Relaxed structures: Fm-3m TiN(100) on Pnnm OsSb2(101)

5 cells of TiN(100) on 1 of OsSb2(101), with [031] along [010]; the film is strained by +1.1% and +0.2% in the plane and +0.0% along its normal. The learned potential PET-MAD placed the film on the substrate, for up to three pairs of terminations. DFT then relaxed up to 6 Å on each side of the interface, with the rest of the substrate held and the rest of the film rigid, and the same atoms of each slab alone.

The interface (30 N, 16 Os, 32 Sb and 30 Ti atoms), relaxed in r2SCAN+rVV10:
108
Lattice="6.7031 0 0 0 6.7681 0 0 0 48" pbc="T T F"
Sb 2.369 3.094 7.15
Sb 0.98 6.474 7.158
Os 3.264 0.741 7.736
Os 0.084 4.124 7.734
Sb 5.731 1.724 7.907
Sb 4.324 5.114 7.9
Sb 2.399 1.544 9.981
Sb 0.954 4.922 9.981
Os 6.688 2.47 10.466
Os 3.365 5.856 10.464
Sb 5.758 0.067 10.933
Sb 4.299 3.457 10.933
Sb 0.948 3.354 12.775
Sb 2.403 6.738 12.775
Os 0 0.918 13.289
Os 3.352 4.302 13.289
Sb 4.3 1.867 13.803
Sb 5.755 5.251 13.803
Sb 0.948 1.816 15.611
Sb 2.403 5.2 15.611
Os 3.352 2.765 16.125
Os 0 6.149 16.125
Sb 4.3 0.33 16.639
Sb 5.755 3.714 16.639
Sb 0.948 0.279 18.446
Sb 2.403 3.663 18.446
Os 3.352 1.228 18.96
Os 0 4.612 18.96
Sb 5.755 2.176 19.475
Sb 4.3 5.56 19.475
Sb 2.403 2.126 21.282
Sb 0.948 5.51 21.282
Os 0 3.075 21.796
Os 3.352 6.459 21.796
Sb 5.755 0.639 22.31
Sb 4.3 4.023 22.31
Sb 0.953 3.927 24.114
Sb 2.399 0.569 24.163
Os 3.329 4.955 24.527
Os 0.022 1.542 24.735
Sb 5.727 5.817 25.02
Sb 4.247 2.551 25.331
Sb 2.417 5.167 27.015
Sb 1.061 1.886 27.189
Os 0.006 6.296 27.417
Sb 4.346 0.434 27.925
Sb 5.795 3.91 27.88
Os 3.366 2.857 28.175
Ti 6.654 6.238 29.933
N 4.575 0.137 30.277
Ti 2.479 0.855 30.344
N 0.534 1.5 30.33
N 3.227 2.868 30.292
Ti 1.234 3.545 30.307
N 5.922 4.236 30.302
Ti 3.85 4.902 30.321
N 1.883 5.577 30.308
Ti 5.27 2.149 30.369
N 2.559 0.837 32.349
N 1.216 3.534 32.34
N 3.884 4.891 32.342
Ti 4.598 0.125 32.405
Ti 0.52 1.469 32.418
N 5.232 2.19 32.363
Ti 3.224 2.872 32.386
Ti 5.926 4.262 32.405
Ti 1.851 5.589 32.413
N 6.573 6.247 32.381
N 4.562 0.154 34.507
Ti 2.538 0.833 34.468
N 0.539 1.507 34.52
Ti 5.238 2.176 34.465
N 3.222 2.863 34.487
Ti 1.208 3.549 34.477
N 5.902 4.219 34.509
Ti 3.899 4.894 34.47
N 1.88 5.569 34.517
Ti 6.578 6.24 34.515
Ti 4.56 0.154 36.614
N 2.552 0.831 36.585
Ti 0.538 1.508 36.614
N 5.233 2.185 36.585
Ti 3.22 2.862 36.614
N 1.211 3.538 36.585
Ti 5.901 4.215 36.614
N 3.893 4.892 36.585
Ti 1.879 5.569 36.614
N 6.574 6.246 36.585
N 4.562 0.153 38.71
Ti 2.55 0.83 38.69
N 0.54 1.507 38.71
Ti 5.231 2.183 38.69
N 3.221 2.86 38.71
Ti 1.209 3.537 38.69
N 5.903 4.214 38.71
Ti 3.89 4.89 38.69
N 1.881 5.568 38.71
Ti 6.572 6.244 38.69
Ti 4.563 0.152 40.684
Ti 0.541 1.506 40.684
Ti 3.222 2.859 40.684
Ti 5.903 4.213 40.684
Ti 1.881 5.567 40.684
N 2.553 0.832 40.86
N 5.234 2.185 40.86
N 1.213 3.539 40.86
N 3.894 4.892 40.86
N 6.575 6.246 40.86

The slab of Pnnm OsSb2(101) alone (16 Os and 32 Sb atoms), relaxed in r2SCAN+rVV10:
48
Lattice="6.7031 0 0 0 6.7681 0 0 0 34.56" pbc="T T F"
Sb 2.369 3.094 6.89
Sb 0.98 6.474 6.899
Os 3.264 0.741 7.476
Os 0.084 4.124 7.474
Sb 5.731 1.724 7.647
Sb 4.324 5.114 7.64
Sb 2.399 1.544 9.722
Sb 0.954 4.922 9.721
Os 6.688 2.47 10.206
Os 3.365 5.856 10.204
Sb 5.758 0.067 10.674
Sb 4.299 3.457 10.673
Sb 0.948 3.354 12.515
Sb 2.403 6.738 12.515
Os 0 0.918 13.029
Os 3.352 4.302 13.029
Sb 4.3 1.867 13.543
Sb 5.755 5.251 13.543
Sb 0.948 1.816 15.351
Sb 2.403 5.2 15.351
Os 3.352 2.765 15.865
Os 0 6.149 15.865
Sb 4.3 0.33 16.379
Sb 5.755 3.714 16.379
Sb 0.948 0.279 18.186
Sb 2.403 3.663 18.186
Os 3.352 1.228 18.701
Os 0 4.612 18.701
Sb 5.755 2.176 19.215
Sb 4.3 5.56 19.215
Sb 2.403 2.126 21.022
Sb 0.948 5.51 21.022
Os 0 3.075 21.536
Os 3.352 6.459 21.536
Sb 5.755 0.639 22.05
Sb 4.3 4.023 22.05
Sb 2.398 0.561 23.878
Sb 0.951 3.945 23.879
Os 0.023 1.55 24.37
Os 3.326 4.934 24.369
Sb 4.32 2.478 24.839
Sb 5.732 5.862 24.838
Sb 0.982 2.289 26.844
Sb 2.367 5.673 26.843
Os 3.448 3.293 27.081
Os 6.604 6.677 27.08
Sb 4.32 0.928 27.713
Sb 5.732 4.312 27.712

The strained slab of Fm-3m TiN(100) alone (30 N and 30 Ti atoms), relaxed in r2SCAN+rVV10:
60
Lattice="6.7031 0 0 0 6.7681 0 0 0 24" pbc="T T F"
N 4.535 0.129 6.694
N 0.513 1.482 6.694
N 3.194 2.836 6.694
N 5.876 4.19 6.694
N 1.854 5.543 6.694
Ti 2.524 0.805 6.863
Ti 5.205 2.159 6.863
Ti 1.183 3.513 6.863
Ti 3.865 4.866 6.862
Ti 6.546 6.22 6.863
N 2.524 0.806 8.831
N 5.205 2.159 8.831
N 1.183 3.513 8.831
N 3.865 4.867 8.831
N 6.546 6.22 8.831
Ti 4.535 0.129 8.865
Ti 0.514 1.483 8.865
Ti 3.195 2.837 8.865
Ti 5.875 4.19 8.865
Ti 1.854 5.543 8.865
Ti 2.524 0.805 10.92
Ti 5.205 2.159 10.919
Ti 1.183 3.513 10.92
Ti 3.865 4.866 10.919
Ti 6.546 6.22 10.92
N 4.535 0.129 10.974
N 0.513 1.482 10.974
N 3.194 2.836 10.974
N 5.875 4.189 10.974
N 1.854 5.543 10.974
N 2.526 0.806 13.042
N 5.207 2.16 13.042
N 1.185 3.513 13.042
N 3.867 4.867 13.042
N 6.548 6.221 13.042
Ti 4.534 0.129 13.071
Ti 0.512 1.483 13.071
Ti 3.194 2.837 13.071
Ti 5.875 4.19 13.071
Ti 1.853 5.544 13.071
Ti 2.524 0.805 15.147
Ti 5.205 2.158 15.147
Ti 1.183 3.512 15.147
Ti 3.864 4.865 15.147
Ti 6.545 6.219 15.147
N 4.536 0.128 15.167
N 0.514 1.482 15.167
N 3.196 2.835 15.167
N 5.877 4.189 15.167
N 1.855 5.543 15.167
Ti 4.537 0.127 17.141
Ti 0.515 1.481 17.141
Ti 3.196 2.834 17.141
Ti 5.877 4.188 17.141
Ti 1.855 5.542 17.141
N 2.527 0.807 17.317
N 5.208 2.16 17.317
N 1.187 3.514 17.317
N 3.868 4.868 17.317
N 6.549 6.221 17.317
